Relaxed crystal structures

Y4Ti3O12 (R-3), relaxed in r2SCAN:
{"group": "R-3", "cell": {"a": 5.424, "c": 25.272}, "sites": [["Y", "6c", 0, 0, 0.1399], ["Y", "6c", 0, 0, 0.2837], ["Ti", "3a", 0, 0, 0], ["Ti", "6c", 0, 0, 0.4238], ["O", "18f", 0.0034, 0.4152, 0.2921], ["O", "18f", 0.014, 0.6017, 0.8772]]}

La4Zr3O12 (R-3), relaxed in r2SCAN:
{"group": "R-3", "cell": {"a": 5.837, "c": 26.699}, "sites": [["La", "6c", 0, 0, 0.1392], ["La", "6c", 0, 0, 0.2826], ["Zr", "3a", 0, 0, 0], ["Zr", "6c", 0, 0, 0.4243], ["O", "18f", 0.0037, 0.4176, 0.2913], ["O", "18f", 0.0191, 0.6023, 0.8769]]}

Sc4Zr3O12 (R-3), relaxed in r2SCAN:
{"group": "R-3", "cell": {"a": 5.365, "c": 27.548}, "sites": [["Sc", "6c", 0, 0, 0.1534], ["Sc", "6c", 0, 0, 0.2635], ["Zr", "3a", 0, 0, 0], ["Zr", "6c", 0, 0, 0.4196], ["O", "18f", 0.0009, 0.3551, 0.2895], ["O", "18f", 0.0289, 0.654, 0.8747]]}

Sc4Ti3O12 (R-3), relaxed in r2SCAN:
{"group": "R-3", "cell": {"a": 5.192, "c": 25.996}, "sites": [["Sc", "6c", 0, 0, 0.1499], ["Sc", "6c", 0, 0, 0.2695], ["Ti", "3a", 0, 0, 0], ["Ti", "6c", 0, 0, 0.4186], ["O", "18f", 0.0023, 0.3811, 0.2912], ["O", "18f", 0.0172, 0.6331, 0.8765]]}

Lu4Hf3O12 (R-3), relaxed in r2SCAN:
{"group": "R-3", "cell": {"a": 5.535, "c": 26.929}, "sites": [["Lu", "6c", 0, 0, 0.1485], ["Lu", "6c", 0, 0, 0.2707], ["Hf", "3a", 0, 0, 0], ["Hf", "6c", 0, 0, 0.4207], ["O", "18f", 0.0026, 0.3821, 0.2905], ["O", "18f", 0.0248, 0.6337, 0.8759]]}
